Relaxed structures from a DFT study of Si on Al's site at the threading screw (c-type) dislocation in AlN (P63mc)

They can include metastable forms and reference structures, such as a clean host or a free molecule. Learned potentials proposed many of the starting structures, and made any amorphous part.

The defect in the dipole's cell (Al335N336Si, charge +1), relaxed in r2SCAN:
672
Lattice="17.0646 -18.8737 2.4891 20.2065 18.8737 -2.4891 0 0 9.9566" pbc="T T T"
N 26.644 11.682 -1.414
N 17.377 11.67 -1.332
N 15.843 14.322 -1.321
N 20.458 11.693 -1.205
N 23.552 11.695 -1.233
N 18.908 14.405 -1.1
Al 14.229 9.883 -1.028
N 22.005 14.404 -1.049
Al 26.67 9.884 -0.867
Al 15.8 7.218 -0.826
Al 17.351 9.878 -0.767
Al 15.796 12.529 -0.827
N 20.451 17.108 -0.792
Al 25.11 7.198 -0.736
Al 20.452 9.887 -0.652
Al 23.559 9.891 -0.686
Al 25.119 12.58 -0.673
Al 17.346 4.502 -0.555
Al 18.899 7.188 -0.645
Al 22.004 7.192 -0.615
Al 18.899 12.581 -0.624
Al 22.008 12.584 -0.573
Al 20.449 4.497 -0.46
Al 23.56 4.499 -0.505
Al 17.34 15.263 -0.51
Al 20.454 15.275 -0.387
Al 18.9 1.807 -0.227
Al 22.005 1.806 -0.213
N 4.914 4.509 -0.111
N 31.175 1.819 -0.005
Al 23.525 -0.886 0.123
Al 1.807 0.887 0.089
Al 4.901 0.885 0.088
Al 35.969 0.885 0.142
N 7.981 4.616 0.092
Al 14.119 -0.923 0.199
Al 7.942 0.928 0.247
N 9.335 2.075 0.17
N 32.821 4.505 0.211
Al 26.572 -0.926 0.307
Al 32.78 0.932 0.282
N 9.598 7.207 0.397
Al 15.769 -3.58 0.495
Al 25.073 -3.597 0.527
Al 6.455 3.597 0.477
N 11.154 9.89 0.537
N 11.067 -4.501 0.601
N 11.16 4.504 0.584
N 29.791 -4.496 0.656
Al 29.73 -1.494 0.732
Al 11.065 1.499 0.671
N 29.696 4.49 0.698
Al 12.667 -3.528 0.825
Al 7.979 6.349 0.803
N 12.71 7.203 0.755
Al 26.602 -6.338 0.886
Al 28.081 -3.752 0.927
Al 31.306 3.523 0.9
Al 9.449 3.772 0.879
N 28.187 7.19 0.893
N 14.258 9.899 0.874
N 12.874 1.96 1.036
N 26.633 9.877 1.032
N 7.978 -4.485 1.056
N 31.511 -1.968 1.105
N 14.282 4.552 1.095
N 15.817 7.21 1.075
N 17.36 9.901 1.132
N 15.8 12.605 1.067
Al 11.132 -6.283 1.181
N 9.563 -1.735 1.221
N 26.616 4.493 1.152
Al 11.118 6.302 1.163
N 25.079 7.191 1.161
N 20.448 9.897 1.248
N 23.54 9.897 1.214
N 25.09 12.596 1.229
Al 9.573 -8.987 1.324
Al 29.737 -6.303 1.26
N 4.901 -4.475 1.347
N 17.346 4.472 1.345
Al 29.781 6.285 1.291
N 18.9 7.183 1.255
N 21.993 7.185 1.287
Al 12.671 8.994 1.313
N 18.901 12.61 1.275
N 21.995 12.603 1.327
N 28.131 1.769 1.377
N 20.441 4.473 1.441
N 23.538 4.478 1.397
N 17.339 15.314 1.378
Al 9.566 -3.616 1.51
N 6.429 -1.774 1.527
Al 28.222 8.985 1.474
Al 14.217 11.684 1.467
N 20.443 15.303 1.51
Al 8.017 -6.298 1.554
Al 31.326 -3.695 1.632
N 34.406 -1.748 1.647
N 15.77 1.746 1.58
N 25.053 1.777 1.592
Al 12.704 3.68 1.556
Al 14.236 6.341 1.572
Al 15.786 9.003 1.618
N 3.35 -1.769 1.669
N 18.879 1.767 1.674
N 21.981 1.771 1.689
Al 28.199 3.667 1.656
Al 26.655 6.313 1.657
Al 25.103 8.989 1.726
Al 17.337 11.689 1.744
Al 26.652 11.654 1.669
Al 15.751 14.392 1.727
Al 17.333 6.294 1.813
Al 18.892 8.988 1.8
Al 21.998 8.991 1.839
Al 23.553 11.685 1.845
Al 6.469 -3.608 1.916
Al 15.771 3.604 1.914
Al 20.442 6.293 1.917
Al 23.548 6.298 1.873
Al 20.444 11.687 1.871
N 17.305 -0.932 1.993
N 20.428 -0.924 1.987
N 23.534 -0.929 2.028
N 1.798 0.925 1.989
N 4.901 0.931 1.993
N 35.951 0.931 2.034
Al 25.095 3.614 1.987
Al 18.878 14.384 1.977
Al 22 14.378 2.028
Al 3.359 -3.6 2.076
N 14.096 -0.978 2.119
N 7.946 0.942 2.112
Al 18.881 3.599 2.079
Al 21.989 3.602 2.1
Al 7.885 -0.885 2.221
N 26.581 -0.934 2.169
Al 10.673 -0.716 2.202
Al 29.306 0.716 2.248
Al 14.136 0.944 2.187
N 32.752 0.973 2.191
N 18.867 -14.374 2.329
N 18.873 -3.611 2.261
N 21.988 -3.612 2.281
Al 4.896 -0.91 2.335
Al 32.783 -0.947 2.269
Al 17.314 0.908 2.338
Al 26.496 0.892 2.315
Al 20.436 17.067 2.274
N 15.744 -14.371 2.424
N 20.431 -6.294 2.439
N 15.753 -3.619 2.39
N 25.098 -3.618 2.432
Al 1.803 -0.908 2.377
Al 35.963 -0.907 2.385
Al 20.424 0.909 2.376
Al 23.512 0.911 2.376
N 10.976 1 2.434
N 6.473 3.622 2.383
N 17.314 -11.686 2.513
N 20.426 -11.677 2.482
N 18.874 -8.988 2.518
N 17.319 -6.299 2.492
N 23.545 -6.301 2.535
N 29.61 -1.008 2.502
N 23.523 -11.645 2.601
N 15.765 -9.001 2.632
N 21.981 -8.976 2.551
N 14.197 -11.678 2.693
N 25.1 -8.994 2.731
N 14.208 -6.339 2.691
N 12.638 -3.682 2.73
Al 15.742 -1.769 2.729
Al 18.869 -1.782 2.668
Al 21.976 -1.784 2.689
Al 3.356 1.784 2.673
N 9.553 3.698 2.738
N 8.024 6.328 2.703
N 26.645 -6.324 2.785
N 28.171 -3.695 2.784
Al 25.057 -1.788 2.82
Al 6.436 1.787 2.772
Al 34.404 1.775 2.786
N 31.286 3.686 2.799
Al 17.32 -15.29 2.875
Al 20.423 -15.293 2.853
N 12.64 -8.992 2.888
Al 20.428 -4.478 2.915
Al 14.213 -15.285 3.045
Al 18.877 -12.594 3.031
N 11.073 -11.681 3.001
Al 17.328 -4.479 2.968
Al 23.527 -4.485 3.003
Al 9.493 1.852 3.042
Al 4.909 4.487 2.964
Al 15.775 -12.59 3.135
Al 21.971 -12.585 3.077
Al 17.334 -9.896 3.144
Al 20.427 -9.886 3.106
Al 18.881 -7.183 3.07
Al 21.974 -7.177 3.097
N 11.083 -6.302 3.082
Al 28.101 -1.858 3.089
N 11.159 6.279 3.063
Al 23.514 -9.87 3.22
N 9.533 -8.99 3.222
Al 15.79 -7.204 3.194
N 29.774 -6.283 3.158
Al 14.243 -4.538 3.176
Al 7.977 4.524 3.223
N 29.737 6.302 3.192
N 12.71 8.973 3.213
Al 14.23 -9.888 3.326
Al 25.067 -7.199 3.276
Al 26.597 -4.523 3.283
Al 12.727 -1.959 3.316
Al 32.894 4.54 3.254
Al 12.67 -12.583 3.381
N 9.423 -3.724 3.38
Al 31.394 1.962 3.363
N 28.192 8.99 3.374
N 14.263 11.675 3.365
Al 26.631 -9.88 3.47
Al 12.679 -7.2 3.478
N 7.956 -6.33 3.454
N 31.272 -3.522 3.52
N 12.672 3.524 3.453
N 28.082 3.735 3.509
N 14.251 6.273 3.467
Al 9.565 7.192 3.468
N 15.809 8.977 3.516
Al 11.123 -9.893 3.627
Al 28.18 -7.194 3.576
N 26.608 6.333 3.557
N 25.08 8.996 3.626
Al 11.121 9.883 3.618
N 17.365 11.683 3.639
N 26.634 11.671 3.57
N 15.824 14.393 3.61
Al 11.101 -4.511 3.666
Al 11.075 4.497 3.682
N 17.35 6.268 3.712
N 18.906 8.977 3.699
N 21.996 8.985 3.74
N 23.547 11.7 3.745
Al 9.567 -7.206 3.84
Al 29.685 -4.508 3.752
N 6.426 -3.576 3.825
N 10.964 -1.373 3.799
N 29.627 1.367 3.831
N 15.789 3.562 3.805
Al 29.763 4.525 3.776
N 20.446 6.273 3.817
N 23.536 6.279 3.775
Al 12.663 7.188 3.845
N 20.454 11.693 3.773
N 25.077 3.579 3.894
N 18.903 14.402 3.881
N 22.007 14.404 3.93
N 3.335 -3.572 3.976
N 18.888 3.572 3.977
N 21.985 3.572 4
Al 28.218 7.208 3.963
Al 14.226 9.879 3.953
N 7.902 -0.867 4.068
N 14.128 0.865 4.101
Al 14.199 4.485 4.148
Al 26.662 9.88 4.115
Al 15.788 12.569 4.121
Al 7.967 -4.593 4.172
Al 9.287 -2.054 4.204
Al 30.976 -1.745 4.246
N 4.878 -0.877 4.234
N 32.706 -0.884 4.188
N 17.313 0.876 4.231
N 26.561 0.879 4.161
Al 15.776 7.188 4.152
Al 25.088 7.222 4.246
Al 17.339 9.88 4.206
N 20.475 17.103 4.175
N 1.786 -0.879 4.275
N 35.93 -0.878 4.277
N 20.43 0.88 4.274
N 23.525 0.879 4.275
Al 12.461 1.764 4.256
Al 27.954 2.051 4.298
Al 26.607 4.599 4.267
Al 18.885 7.187 4.33
Al 20.445 9.887 4.326
Al 23.55 9.898 4.293
Al 25.117 12.583 4.306
Al 4.9 -4.502 4.425
Al 17.314 4.492 4.42
Al 21.992 7.195 4.365
Al 18.895 12.579 4.353
Al 22.005 12.585 4.406
Al 20.432 4.497 4.518
Al 23.537 4.505 4.475
Al 17.34 15.263 4.462
N 15.809 -1.824 4.624
N 18.9 -1.81 4.567
N 22.017 -1.808 4.59
N 3.38 1.81 4.573
Al 15.709 1.801 4.599
Al 20.459 15.272 4.586
Al 6.432 -1.808 4.663
N 25.158 -1.805 4.722
Al 34.325 -1.801 4.654
N 6.518 1.809 4.673
Al 18.863 1.806 4.744
Al 25.066 1.813 4.726
N 34.456 1.823 4.678
N 17.312 -15.259 4.774
N 20.426 -15.261 4.753
N 20.448 -4.496 4.816
Al 3.345 -1.807 4.752
Al 21.976 1.808 4.773
N 14.193 -15.253 4.939
N 18.877 -12.576 4.931
N 17.336 -4.506 4.867
N 23.572 -4.498 4.905
N 28.331 -1.868 4.934
N 9.699 1.857 4.899
N 4.939 4.5 4.867
N 15.761 -12.572 5.034
N 21.987 -12.569 4.978
N 17.33 -9.894 5.043
N 20.437 -9.881 5.007
N 18.887 -7.193 4.971
N 21.999 -7.184 4.998
N 23.544 -9.873 5.119
N 15.79 -7.226 5.092
N 14.269 -4.614 5.072
N 12.914 -2.074 5.149
Al 17.351 -0.883 5.065
Al 20.448 -0.885 5.064
Al 23.565 -0.882 5.112
Al 1.825 0.886 5.066
Al 4.937 0.882 5.077
Al 36.003 0.885 5.104
N 8.058 4.516 5.114
Al 17.317 -17.088 5.179
N 14.211 -9.876 5.224
N 25.112 -7.2 5.174
N 26.69 -4.517 5.176
Al 14.308 -0.927 5.225
Al 26.768 -0.924 5.23
Al 8.13 0.923 5.177
N 31.584 2.087 5.19
N 32.91 4.619 5.152
N 12.651 -12.537 5.272
Al 18.893 -3.578 5.34
Al 32.962 0.928 5.284
Al 18.877 -14.392 5.407
N 26.668 -9.889 5.368
N 12.65 -7.204 5.38
Al 21.997 -3.579 5.359
N 9.611 7.194 5.366
Al 15.776 -14.39 5.502
N 11.091 -9.886 5.527
N 28.233 -7.207 5.475
Al 20.437 -6.276 5.518
Al 15.795 -3.595 5.456
Al 25.105 -3.581 5.52
Al 6.479 3.58 5.472
N 11.158 9.882 5.518
Al 17.335 -11.693 5.591
Al 20.428 -11.686 5.56
Al 18.885 -8.984 5.596
Al 21.978 -8.975 5.632
Al 17.343 -6.285 5.566
Al 23.539 -6.279 5.617
N 11.089 -4.501 5.566
N 29.797 -4.522 5.647
Al 11.184 -1.499 5.65
Al 29.897 1.43 5.642
N 11.18 4.5 5.575
Al 23.514 -11.669 5.689
Al 15.798 -9 5.712
N 9.537 -7.199 5.74
N 29.746 4.513 5.67
N 12.706 7.188 5.742
Al 14.237 -11.671 5.766
Al 25.081 -8.988 5.81
Al 14.27 -6.347 5.784
Al 9.581 3.527 5.8
Al 8.019 6.293 5.774
Al 26.64 -6.297 5.858
Al 12.801 -3.77 5.858
Al 28.205 -3.536 5.858
Al 31.45 3.767 5.937
N 28.19 7.206 5.864
N 14.261 9.877 5.851
Al 12.68 -8.991 5.965
N 9.374 -1.959 6.016
N 14.27 4.483 6.031
N 15.812 7.185 6.047
N 26.644 9.899 6.014
N 15.847 12.535 6.023
Al 11.128 -11.673 6.086
Al 11.13 -6.299 6.146
N 7.965 -4.55 6.077
N 28.116 1.923 6.123
N 25.083 7.206 6.146
N 17.37 9.872 6.105
N 31.161 -1.765 6.233
N 12.685 1.734 6.197
N 26.626 4.538 6.169
Al 11.115 6.281 6.153
N 18.905 7.175 6.231
N 20.454 9.891 6.227
N 23.544 9.903 6.194
N 25.103 12.607 6.205
Al 9.575 -8.988 6.3
Al 29.73 -6.301 6.251
N 4.9 -4.469 6.325
N 17.348 4.474 6.323
Al 29.783 6.309 6.262
N 21.998 7.183 6.266
Al 12.674 8.981 6.291
N 18.915 12.596 6.256
N 22.006 12.604 6.306
N 20.45 4.47 6.42
N 23.55 4.471 6.376
Al 14.238 11.66 6.434
N 17.375 15.302 6.374
Al 9.544 -3.678 6.537
Al 31.286 -3.656 6.543
N 15.82 1.774 6.503
Al 12.682 3.615 6.485
Al 14.23 6.295 6.526
Al 28.229 9 6.452
N 20.468 15.303 6.486
Al 8.011 -6.338 6.556
N 34.453 -1.77 6.563
N 6.479 -1.746 6.559
N 25.138 1.75 6.622
N 18.901 1.769 6.645
Al 28.212 3.666 6.614
Al 15.788 8.982 6.591
Al 26.677 11.688 6.647
N 3.369 -1.766 6.652
N 22.011 1.767 6.673
Al 26.663 6.339 6.652
Al 25.11 9.004 6.707
Al 17.364 11.646 6.723
Al 15.851 14.259 6.731
Al 17.336 6.291 6.791
Al 23.557 6.296 6.85
Al 18.901 8.975 6.778
Al 22.006 8.989 6.817
Al 23.567 11.691 6.823
Al 6.476 -3.603 6.895
Al 15.779 3.607 6.891
Al 20.448 6.289 6.896
Al 20.459 11.681 6.851
N 17.351 -0.931 6.971
N 20.458 -0.924 6.965
N 23.583 -0.929 7.007
N 1.827 0.925 6.967
N 4.946 0.932 6.972
N 36.001 0.932 7.012
Al 25.118 3.608 6.965
Al 18.916 14.369 6.957
Al 22.021 14.378 7.007
N 17.332 -17.061 7.078
Al 3.364 -3.598 7.057
N 14.304 -0.942 7.09
N 8.153 0.978 7.097
Al 18.889 3.599 7.053
Al 22.001 3.599 7.081
N 18.891 -3.611 7.241
N 26.797 -0.969 7.156
Al 8.113 -0.944 7.166
Al 11.576 0.716 7.179
Al 14.365 0.885 7.199
Al 26.769 0.946 7.227
N 32.985 0.973 7.157
N 18.883 -14.374 7.308
N 22.006 -3.611 7.258
Al 4.935 -0.907 7.317
Si 30.351 -0.791 7.309
Al 33.124 -0.809 7.34
N 30.112 0.8 7.309
Al 17.355 0.91 7.312
Al 20.488 17.065 7.264
N 15.77 -14.363 7.401
N 20.441 -6.296 7.418
N 15.778 -3.621 7.362
N 25.127 -3.614 7.416
N 11.273 -1 7.412
Al 1.827 -0.908 7.354
Al 36.024 -0.907 7.351
Al 20.45 0.909 7.353
Al 23.567 0.909 7.352
N 6.494 3.619 7.367
N 17.327 -11.681 7.491
N 20.439 -11.682 7.461
N 18.882 -8.989 7.496
N 21.992 -8.985 7.531
N 17.33 -6.301 7.467
N 23.556 -6.298 7.516
N 23.548 -11.675 7.585
N 15.776 -8.99 7.612
Al 18.898 -1.782 7.649
Al 3.384 1.785 7.648
N 14.224 -11.641 7.666
N 25.107 -9 7.707
N 14.225 -6.325 7.685
N 12.696 -3.697 7.718
Al 15.815 -1.786 7.75
Al 22.006 -1.782 7.664
Al 6.508 1.769 7.707
N 9.61 3.681 7.706
N 8.038 6.338 7.666
Al 20.439 -15.294 7.83
N 26.665 -6.333 7.75
N 28.244 -3.67 7.769
Al 25.133 -1.769 7.754
Al 34.495 1.815 7.81
N 31.324 3.66 7.8
Al 17.336 -15.29 7.853
N 12.647 -8.98 7.866
Al 17.343 -4.484 7.943
Al 20.441 -4.479 7.893
Al 4.921 4.48 7.946
Al 14.238 -15.271 8.002
Al 18.886 -12.594 8.009
N 11.09 -11.66 7.989
Al 18.889 -7.184 8.049
N 11.089 -6.276 8.047
Al 23.544 -4.479 7.982
Al 12.757 -1.851 8.022
Al 15.787 -12.581 8.109
Al 21.983 -12.594 8.058
Al 17.341 -9.892 8.123
Al 20.434 -9.889 8.085
Al 21.984 -7.181 8.075
Al 31.416 1.826 8.093
N 11.163 6.3 8.054
Al 23.527 -9.888 8.196
N 9.538 -8.969 8.201
Al 15.803 -7.197 8.181
Al 25.079 -7.202 8.246
N 29.784 -6.306 8.153
Al 14.273 -4.521 8.204
Al 26.632 -4.533 8.215
Al 8.005 4.537 8.152
N 29.736 6.269 8.163
N 12.712 8.985 8.19
Al 14.242 -9.867 8.307
Al 28.141 -1.938 8.302
Al 9.522 1.958 8.293
Al 32.911 4.515 8.277
N 14.268 11.674 8.335
Al 12.712 -12.522 8.368
Al 26.634 -9.892 8.446
N 31.458 -3.733 8.417
N 9.576 -3.522 8.435
N 12.824 3.723 8.355
N 14.291 6.328 8.427
N 28.196 8.978 8.353
Al 12.684 -7.187 8.452
N 7.997 -6.271 8.451
N 28.198 3.519 8.529
N 26.645 6.28 8.547
Al 9.567 7.196 8.451
N 15.821 8.994 8.492
Al 11.127 -9.874 8.608
Al 28.186 -7.202 8.562
Al 11.147 4.511 8.641
N 25.094 8.984 8.605
Al 11.12 9.882 8.595
Al 11.174 -4.494 8.664
Al 29.774 -4.523 8.717
N 17.363 6.277 8.694
N 23.549 6.272 8.749
N 18.915 8.974 8.679
N 22.003 8.982 8.718
Al 9.585 -7.185 8.831
N 6.459 -3.561 8.786
N 29.978 -1.387 8.793
N 11.284 1.372 8.776
N 15.82 3.575 8.801
Al 29.809 4.49 8.762
N 20.457 6.272 8.796
Al 12.679 7.203 8.811
N 25.1 3.566 8.859
N 3.359 -3.571 8.956
N 14.345 0.867 9.046
N 18.909 3.572 8.953
N 22.004 3.571 8.979
Al 28.232 7.193 8.952
Al 8.049 -4.484 9.13
N 8.121 -0.864 9.081
N 32.997 -0.86 9.147
Al 14.28 4.592 9.147
Al 9.789 -1.763 9.237
N 4.938 -0.874 9.21
N 17.368 0.876 9.211
N 23.562 0.873 9.246
N 26.72 0.861 9.156
Al 12.961 2.054 9.181
Al 26.667 4.513 9.223
Al 31.665 -2.104 9.268
N 1.823 -0.878 9.253
N 36.009 -0.875 9.251
N 20.456 0.878 9.251
Al 4.933 -4.49 9.401
N 18.871 -1.809 9.55
N 3.353 1.813 9.546
Al 28.199 1.889 9.48
Al 6.541 -1.8 9.579
N 21.988 -1.811 9.563
N 6.441 1.826 9.603
Al 15.815 1.807 9.64
Al 25.127 1.808 9.646
N 20.439 -15.26 9.73
Al 3.389 -1.805 9.724
N 15.731 -1.809 9.652
N 25.083 -1.822 9.652
Al 34.485 -1.817 9.716
N 34.377 1.815 9.71
N 17.325 -15.257 9.754
N 17.31 -4.498 9.846
N 20.432 -4.496 9.794
N 14.217 -15.239 9.909
N 18.879 -12.573 9.91
N 18.875 -7.189 9.95
N 23.545 -4.506 9.882
N 12.548 -1.857 9.879
N 15.765 -12.563 10.01
N 21.99 -12.575 9.958
N 17.323 -9.884 10.023
N 20.433 -9.882 9.985
N 21.987 -7.188 9.975
Al 20.428 -0.885 10.042
N 23.538 -9.879 10.094
N 15.764 -7.197 10.078
N 25.091 -7.223 10.145
N 26.617 -4.596 10.112
N 14.189 -4.516 10.095
Al 17.313 -0.881 10.054
Al 17.35 -17.085 10.161
N 14.205 -9.875 10.206
N 28.015 -2.027 10.152
N 12.657 -12.557 10.268
N 26.665 -9.887 10.348
Al 18.875 -3.578 10.318
Al 21.978 -3.581 10.337
Al 18.886 -14.39 10.385
N 12.635 -7.197 10.35
Al 15.788 -14.376 10.478
Al 20.43 -11.686 10.538
N 11.088 -9.89 10.506
N 28.222 -7.204 10.463
Al 17.33 -6.277 10.549
Al 20.428 -6.276 10.496
Al 17.335 -11.686 10.569
Al 18.881 -8.981 10.574
Al 21.974 -8.977 10.607
Al 23.526 -6.287 10.591
Al 23.519 -11.673 10.658
Al 15.786 -8.985 10.692
N 9.54 -7.194 10.727
Al 14.239 -11.672 10.753
Al 25.071 -8.999 10.787
Al 14.228 -6.294 10.757
Al 12.676 -8.984 10.944
Al 11.124 -11.683 11.061
N 17.305 -17.061 12.061
